Relaxed structures from a DFT study of NH3 adsorbed on GaN(0001), with NH2 on three in four of the top Ga atoms and NH3 on the rest

They can include metastable forms and reference structures, such as a clean host or a free molecule. Learned potentials proposed many of the starting structures, and made any amorphous part.

A slab (Ga48H39N61), relaxed in r2SCAN+rVV10 with the first 57 atoms held:
148
Lattice="11.0056 0 0 -5.5028 9.5311 0 0 0 29" pbc="T T F"
H 1.828 0.011 5
H -0.904 1.588 5
H 1.828 3.165 5
H 7.331 3.188 5
H 4.598 4.766 5
H 7.33 6.342 5
H 1.827 6.365 5
H -0.904 7.942 5
H 1.828 9.52 5
N 7.339 0.003 6.02
N 4.586 1.588 5.954
N 10.085 1.588 6.02
N 1.836 3.18 6.02
N 7.339 3.174 6.02
N -0.917 4.766 5.954
N 4.582 4.766 6.02
N -3.667 6.357 6.02
N 1.836 6.351 6.02
N -0.921 7.942 6.02
N 4.586 7.943 5.954
N -3.667 9.528 6.02
Ga 3.708 0.068 6.603
Ga 0.917 1.588 6.64
Ga 6.341 1.589 6.604
Ga 3.708 3.109 6.603
Ga -1.795 3.245 6.604
Ga 0.839 4.766 6.603
Ga 6.42 4.766 6.64
Ga -1.795 6.286 6.603
Ga 3.708 6.422 6.603
Ga 0.917 7.943 6.64
Ga 6.342 7.943 6.603
Ga 3.708 9.463 6.604
N 3.668 0 8.56
N 9.171 0 8.56
N 0.917 1.589 8.56
N 6.42 1.589 8.56
N -1.834 3.177 8.56
N 3.668 3.177 8.56
N 0.917 4.766 8.56
N 6.42 4.766 8.56
N -1.834 6.354 8.56
N 3.668 6.354 8.56
N -4.586 7.943 8.56
N 0.917 7.943 8.56
Ga 1.834 0 9.198
Ga 7.337 0 9.198
Ga -0.917 1.589 9.198
Ga 4.586 1.589 9.198
Ga 1.834 3.177 9.198
Ga 7.337 3.177 9.198
Ga -0.917 4.766 9.198
Ga 4.586 4.766 9.198
Ga -3.668 6.354 9.198
Ga 1.834 6.354 9.198
Ga -0.917 7.943 9.198
Ga 4.586 7.943 9.198
N 1.835 0.004 11.143
N -0.912 1.587 11.138
N 4.586 1.586 11.146
N 1.83 3.173 11.137
N 7.336 3.182 11.138
N -0.919 4.767 11.146
N 4.592 4.764 11.137
N 1.832 6.36 11.137
N 7.333 6.353 11.143
N -0.914 7.94 11.143
N 4.588 7.944 11.146
N 1.83 9.528 11.138
Ga 9.166 0.005 11.781
Ga 0.917 1.588 11.804
Ga 6.427 1.591 11.782
Ga 3.664 3.182 11.777
Ga 9.17 3.17 11.781
Ga 0.923 4.767 11.777
Ga 6.421 4.766 11.804
Ga 3.667 6.349 11.777
Ga -1.84 6.357 11.79
Ga -4.58 7.946 11.79
Ga 0.917 7.943 11.804
Ga -1.834 9.524 11.79
N 9.159 0.006 13.724
N 0.918 1.587 13.743
N 6.431 1.596 13.724
N 3.661 3.183 13.716
N 9.172 3.164 13.724
N 0.926 4.769 13.717
N 6.421 4.767 13.743
N 3.667 6.345 13.716
N -1.847 6.353 13.741
N 0.916 7.943 13.743
N -4.58 7.955 13.741
N -1.827 9.521 13.741
Ga 4.59 1.597 14.281
Ga -0.912 4.758 14.281
Ga 4.577 7.942 14.281
Ga 1.847 0.013 14.409
Ga 7.326 0 14.397
Ga -0.911 1.579 14.397
Ga 1.829 3.18 14.393
Ga 7.343 3.187 14.397
Ga 4.585 4.76 14.393
Ga 1.839 6.357 14.393
Ga 7.319 6.359 14.409
Ga -0.912 7.925 14.409
N 7.214 0.057 16.316
N 1.941 0.186 16.308
N 10.102 1.453 16.316
N 4.618 1.665 16.276
N 1.734 3.208 16.309
N 7.448 3.257 16.316
N -0.867 4.7 16.276
N 4.61 4.663 16.309
N 1.911 6.427 16.309
N 7.123 6.354 16.308
N -0.808 7.757 16.308
N 4.504 7.933 16.276
H 3.756 1.227 16.619
H 5.458 1.161 16.597
H 1.844 2.23 16.591
H 4.647 2.664 16.551
H -1.724 4.224 16.597
H -0.016 4.175 16.551
H 5.401 5.247 16.591
H -0.816 5.665 16.619
H 1.01 6.819 16.591
H 5.315 7.406 16.619
H 3.624 7.458 16.551
H 4.521 8.913 16.597
H 1.024 0.223 16.742
H 8.072 0.456 16.688
H -0.087 1.95 16.667
H 9.328 1.997 16.688
H 7.364 2.314 16.688
H 2.565 3.651 16.69
H 6.61 3.715 16.667
H 3.811 5.163 16.69
H 1.879 5.485 16.69
H 7.551 5.542 16.743
H -0.316 8.533 16.741
H 1.733 8.633 16.668
H -3.517 7.162 16.797
H -1.688 7.671 16.801
H -3.046 8.999 16.801
N -2.746 7.947 18.971
H -3.396 7.267 19.347
H -1.834 7.725 19.354
H -3.012 8.848 19.35

A slab (Ga48H39N61), relaxed in r2SCAN+rVV10 with the first 57 atoms held:
148
Lattice="11.0056 0 0 -5.5028 9.5311 0 0 0 29" pbc="T T F"
H 1.828 0.011 5
H -0.904 1.588 5
H 1.828 3.165 5
H 7.331 3.188 5
H 4.598 4.766 5
H 7.33 6.342 5
H 1.827 6.365 5
H -0.904 7.942 5
H 1.828 9.52 5
N 7.339 0.003 6.02
N 4.586 1.588 5.954
N 10.085 1.588 6.02
N 1.836 3.18 6.02
N 7.339 3.174 6.02
N -0.917 4.766 5.954
N 4.582 4.766 6.02
N -3.667 6.357 6.02
N 1.836 6.351 6.02
N -0.921 7.942 6.02
N 4.586 7.943 5.954
N -3.667 9.528 6.02
Ga 3.708 0.068 6.603
Ga 0.917 1.588 6.64
Ga 6.341 1.589 6.604
Ga 3.708 3.109 6.603
Ga -1.795 3.245 6.604
Ga 0.839 4.766 6.603
Ga 6.42 4.766 6.64
Ga -1.795 6.286 6.603
Ga 3.708 6.422 6.603
Ga 0.917 7.943 6.64
Ga 6.342 7.943 6.603
Ga 3.708 9.463 6.604
N 3.668 0 8.56
N 9.171 0 8.56
N 0.917 1.589 8.56
N 6.42 1.589 8.56
N -1.834 3.177 8.56
N 3.668 3.177 8.56
N 0.917 4.766 8.56
N 6.42 4.766 8.56
N -1.834 6.354 8.56
N 3.668 6.354 8.56
N -4.586 7.943 8.56
N 0.917 7.943 8.56
Ga 1.834 0 9.198
Ga 7.337 0 9.198
Ga -0.917 1.589 9.198
Ga 4.586 1.589 9.198
Ga 1.834 3.177 9.198
Ga 7.337 3.177 9.198
Ga -0.917 4.766 9.198
Ga 4.586 4.766 9.198
Ga -3.668 6.354 9.198
Ga 1.834 6.354 9.198
Ga -0.917 7.943 9.198
Ga 4.586 7.943 9.198
N 1.836 0.003 11.144
N -0.912 1.586 11.137
N 4.586 1.587 11.146
N 1.83 3.171 11.137
N 7.337 3.183 11.138
N -0.919 4.766 11.146
N 4.593 4.764 11.136
N 1.831 6.36 11.136
N 7.334 6.354 11.144
N -0.915 7.94 11.144
N 4.587 7.944 11.146
N 1.829 9.528 11.137
Ga 9.164 0.004 11.781
Ga 0.916 1.587 11.805
Ga 6.427 1.593 11.782
Ga 3.664 3.182 11.777
Ga 9.171 3.169 11.781
Ga 0.923 4.766 11.777
Ga 6.422 4.767 11.805
Ga 3.666 6.347 11.775
Ga -1.84 6.356 11.791
Ga -4.58 7.947 11.792
Ga 0.916 7.944 11.803
Ga -1.833 9.526 11.793
N 9.155 0.003 13.722
N 0.914 1.586 13.744
N 6.432 1.601 13.724
N 3.661 3.184 13.716
N 9.174 3.161 13.722
N 0.927 4.766 13.715
N 6.423 4.769 13.744
N 3.664 6.342 13.711
N -1.845 6.35 13.745
N 0.915 7.943 13.742
N -4.583 7.954 13.744
N -1.826 9.524 13.746
Ga 4.591 1.602 14.285
Ga -0.909 4.754 14.282
Ga 4.572 7.937 14.279
Ga 1.841 0.015 14.413
Ga 7.322 0.002 14.397
Ga 10.09 1.573 14.396
Ga 1.83 3.178 14.394
Ga 7.346 3.19 14.399
Ga 4.586 4.762 14.392
Ga 1.838 6.355 14.39
Ga 7.321 6.359 14.411
Ga -0.91 7.927 14.404
N 7.184 0.077 16.313
N 2.019 0.156 16.307
N 10.078 1.444 16.32
N 4.648 1.703 16.277
N 1.731 3.186 16.308
N 7.483 3.276 16.314
N -0.85 4.67 16.275
N 4.622 4.672 16.305
N 1.904 6.43 16.304
N 7.125 6.405 16.311
N -0.845 7.721 16.307
N 4.45 7.941 16.264
H 4.699 2.709 16.534
H -0.007 4.124 16.538
H 3.558 7.471 16.518
H 5.485 1.186 16.59
H 1.845 2.204 16.578
H -1.719 4.208 16.59
H 5.413 5.262 16.579
H -0.773 5.624 16.639
H 1.001 6.823 16.584
H 4.46 8.925 16.57
H -2.753 9.067 16.637
H 8.048 0.463 16.689
H 3.787 1.296 16.651
H -0.064 1.859 16.66
H 9.356 2.07 16.672
H 7.359 2.344 16.704
H 2.554 3.632 16.703
H 6.684 3.788 16.679
H 3.822 5.158 16.699
H 1.881 5.492 16.695
H -3.696 7.309 16.729
H 5.235 7.432 16.672
H -1.745 7.479 16.703
H 1.666 8.661 16.681
H 7.627 5.701 16.839
H -0.473 8.509 16.826
H -4.291 9.514 16.899
H 10.544 0.4 18.447
N 5.591 9.232 18.941
H 4.934 8.606 19.392
H 0.585 0.184 19.68

A slab (Ga48H39N61), relaxed in r2SCAN+rVV10 with the first 57 atoms held:
148
Lattice="11.0056 0 0 -5.5028 9.5311 0 0 0 29" pbc="T T F"
H 1.828 0.011 5
H -0.904 1.588 5
H 1.828 3.165 5
H 7.331 3.188 5
H 4.598 4.766 5
H 7.33 6.342 5
H 1.827 6.365 5
H -0.904 7.942 5
H 1.828 9.52 5
N 7.339 0.003 6.02
N 4.586 1.588 5.954
N 10.085 1.588 6.02
N 1.836 3.18 6.02
N 7.339 3.174 6.02
N -0.917 4.766 5.954
N 4.582 4.766 6.02
N -3.667 6.357 6.02
N 1.836 6.351 6.02
N -0.921 7.942 6.02
N 4.586 7.943 5.954
N -3.667 9.528 6.02
Ga 3.708 0.068 6.603
Ga 0.917 1.588 6.64
Ga 6.341 1.589 6.604
Ga 3.708 3.109 6.603
Ga -1.795 3.245 6.604
Ga 0.839 4.766 6.603
Ga 6.42 4.766 6.64
Ga -1.795 6.286 6.603
Ga 3.708 6.422 6.603
Ga 0.917 7.943 6.64
Ga 6.342 7.943 6.603
Ga 3.708 9.463 6.604
N 3.668 0 8.56
N 9.171 0 8.56
N 0.917 1.589 8.56
N 6.42 1.589 8.56
N -1.834 3.177 8.56
N 3.668 3.177 8.56
N 0.917 4.766 8.56
N 6.42 4.766 8.56
N -1.834 6.354 8.56
N 3.668 6.354 8.56
N -4.586 7.943 8.56
N 0.917 7.943 8.56
Ga 1.834 0 9.198
Ga 7.337 0 9.198
Ga -0.917 1.589 9.198
Ga 4.586 1.589 9.198
Ga 1.834 3.177 9.198
Ga 7.337 3.177 9.198
Ga -0.917 4.766 9.198
Ga 4.586 4.766 9.198
Ga -3.668 6.354 9.198
Ga 1.834 6.354 9.198
Ga -0.917 7.943 9.198
Ga 4.586 7.943 9.198
N 1.835 0.003 11.145
N -0.912 1.586 11.137
N 4.586 1.587 11.146
N 1.83 3.172 11.137
N 7.337 3.183 11.137
N -0.919 4.767 11.146
N 4.592 4.765 11.136
N 1.831 6.359 11.137
N 7.334 6.354 11.144
N -0.915 7.94 11.144
N 4.587 7.944 11.146
N 1.829 9.528 11.137
Ga 9.164 0.004 11.78
Ga 0.916 1.588 11.804
Ga 6.427 1.592 11.781
Ga 3.665 3.182 11.777
Ga 9.171 3.169 11.782
Ga 0.923 4.766 11.778
Ga 6.421 4.766 11.804
Ga 3.666 6.348 11.777
Ga -1.84 6.357 11.791
Ga -4.581 7.946 11.791
Ga 0.917 7.943 11.804
Ga -1.833 9.526 11.791
N 9.156 0.004 13.722
N 0.916 1.587 13.744
N 6.432 1.598 13.721
N 3.663 3.185 13.715
N 9.174 3.162 13.722
N 0.926 4.766 13.717
N 6.422 4.767 13.743
N 3.664 6.345 13.714
N -1.846 6.352 13.744
N 0.915 7.943 13.743
N -4.584 7.954 13.745
N -1.826 9.525 13.745
Ga 4.593 1.602 14.284
Ga -0.912 4.755 14.288
Ga 4.571 7.941 14.283
Ga 1.844 0.014 14.403
Ga 7.324 0.002 14.397
Ga 10.09 1.576 14.397
Ga 1.831 3.18 14.392
Ga 7.345 3.188 14.4
Ga 4.586 4.763 14.392
Ga 1.837 6.355 14.395
Ga 7.32 6.356 14.406
Ga -0.91 7.928 14.405
N 7.191 0.072 16.312
N 1.989 0.162 16.307
N 10.117 1.423 16.312
N 4.664 1.691 16.277
N 1.779 3.18 16.313
N 7.478 3.282 16.309
N -0.862 4.68 16.271
N 4.616 4.671 16.306
N 1.906 6.422 16.308
N 7.12 6.403 16.308
N -0.842 7.741 16.308
N 4.467 7.936 16.276
H 4.707 2.694 16.54
H 3.577 7.471 16.539
H 5.512 1.18 16.578
H -0.031 1.856 16.644
H 1.901 2.193 16.561
H -0.031 4.141 16.559
H -1.72 4.216 16.61
H 5.413 5.246 16.589
H -0.782 5.627 16.649
H 1.008 6.821 16.594
H 5.258 7.399 16.643
H 4.491 8.92 16.59
H 8.05 0.457 16.696
H 3.815 1.272 16.661
H 9.393 2.012 16.718
H 7.402 2.353 16.713
H 2.626 3.617 16.669
H 6.667 3.766 16.683
H 3.822 5.173 16.695
H 1.877 5.482 16.695
H -3.64 7.3 16.709
H -1.728 7.485 16.725
H 1.67 8.656 16.68
H -2.838 9.045 16.694
H 1.125 0.066 16.828
H 7.611 5.682 16.825
H -0.462 8.527 16.823
H 0.713 3.17 18.42
H -0.382 2.193 19.123
N -0.057 3.153 19.084
H 0.332 3.362 19.996

A slab (Ga48H39N61), relaxed in r2SCAN+rVV10 with the first 57 atoms held:
148
Lattice="11.0056 0 0 -5.5028 9.5311 0 0 0 29" pbc="T T F"
H 1.828 0.011 5
H -0.904 1.588 5
H 1.828 3.165 5
H 7.331 3.188 5
H 4.598 4.766 5
H 7.33 6.342 5
H 1.827 6.365 5
H -0.904 7.942 5
H 1.828 9.52 5
N 7.339 0.003 6.02
N 4.586 1.588 5.954
N 10.085 1.588 6.02
N 1.836 3.18 6.02
N 7.339 3.174 6.02
N -0.917 4.766 5.954
N 4.582 4.766 6.02
N -3.667 6.357 6.02
N 1.836 6.351 6.02
N -0.921 7.942 6.02
N 4.586 7.943 5.954
N -3.667 9.528 6.02
Ga 3.708 0.068 6.603
Ga 0.917 1.588 6.64
Ga 6.341 1.589 6.604
Ga 3.708 3.109 6.603
Ga -1.795 3.245 6.604
Ga 0.839 4.766 6.603
Ga 6.42 4.766 6.64
Ga -1.795 6.286 6.603
Ga 3.708 6.422 6.603
Ga 0.917 7.943 6.64
Ga 6.342 7.943 6.603
Ga 3.708 9.463 6.604
N 3.668 0 8.56
N 9.171 0 8.56
N 0.917 1.589 8.56
N 6.42 1.589 8.56
N -1.834 3.177 8.56
N 3.668 3.177 8.56
N 0.917 4.766 8.56
N 6.42 4.766 8.56
N -1.834 6.354 8.56
N 3.668 6.354 8.56
N -4.586 7.943 8.56
N 0.917 7.943 8.56
Ga 1.834 0 9.198
Ga 7.337 0 9.198
Ga -0.917 1.589 9.198
Ga 4.586 1.589 9.198
Ga 1.834 3.177 9.198
Ga 7.337 3.177 9.198
Ga -0.917 4.766 9.198
Ga 4.586 4.766 9.198
Ga -3.668 6.354 9.198
Ga 1.834 6.354 9.198
Ga -0.917 7.943 9.198
Ga 4.586 7.943 9.198
N 1.836 0.003 11.144
N -0.912 1.586 11.138
N 4.586 1.587 11.146
N 1.829 3.172 11.136
N 7.337 3.183 11.137
N -0.919 4.766 11.146
N 4.592 4.765 11.136
N 1.831 6.361 11.137
N 7.334 6.354 11.144
N -0.915 7.94 11.144
N 4.587 7.944 11.146
N 1.829 9.528 11.137
Ga 9.165 0.005 11.781
Ga 0.917 1.587 11.805
Ga 6.427 1.593 11.781
Ga 3.664 3.182 11.775
Ga 9.172 3.169 11.782
Ga 0.923 4.767 11.777
Ga 6.421 4.766 11.803
Ga 3.666 6.349 11.776
Ga -1.839 6.356 11.793
Ga -4.581 7.947 11.791
Ga 0.916 7.944 11.804
Ga -1.834 9.525 11.792
N 9.156 0.005 13.722
N 0.919 1.584 13.744
N 6.43 1.601 13.722
N 3.66 3.186 13.712
N 9.176 3.161 13.723
N 0.927 4.768 13.716
N 6.421 4.766 13.742
N 3.664 6.345 13.715
N -1.845 6.35 13.746
N 0.916 7.946 13.744
N -4.584 7.954 13.744
N -1.826 9.523 13.744
Ga 4.588 1.602 14.28
Ga -0.909 4.754 14.285
Ga 4.571 7.941 14.282
Ga 1.847 0.011 14.411
Ga 7.323 0.006 14.395
Ga 10.095 1.575 14.398
Ga 1.831 3.179 14.393
Ga 7.347 3.189 14.397
Ga 4.584 4.762 14.39
Ga 1.837 6.357 14.394
Ga 7.319 6.356 14.404
Ga -0.908 7.929 14.412
N 7.219 0.08 16.319
N 1.984 0.158 16.311
N 10.101 1.413 16.314
N 4.652 1.705 16.265
N 1.735 3.192 16.306
N 7.481 3.27 16.313
N -0.848 4.654 16.277
N 4.617 4.667 16.304
N 1.894 6.439 16.308
N 7.109 6.402 16.307
N -0.875 7.704 16.306
N 4.471 7.931 16.275
H 4.691 2.713 16.52
H -0.003 4.106 16.534
H 3.576 7.474 16.538
H 5.498 1.204 16.572
H 1.851 2.212 16.58
H -1.716 4.187 16.59
H 5.408 5.252 16.584
H 0.986 6.831 16.577
H -1.778 7.381 16.635
H 5.258 7.387 16.638
H 4.505 8.914 16.591
H 8.122 0.393 16.67
H 3.818 1.281 16.674
H -0.061 1.847 16.678
H 9.357 1.986 16.703
H 7.383 2.329 16.689
H 2.556 3.642 16.699
H 6.667 3.756 16.681
H 3.816 5.155 16.696
H 1.869 5.503 16.703
H -0.77 5.603 16.651
H -3.655 7.302 16.704
H 1.646 8.655 16.658
H -2.828 9.077 16.728
H 1.123 0.074 16.839
H 7.604 5.684 16.826
H -0.622 8.489 16.899
H 6.093 0.19 18.443
N 5.221 0.034 18.945
H 5.021 0.884 19.46
H -0.098 8.845 19.634
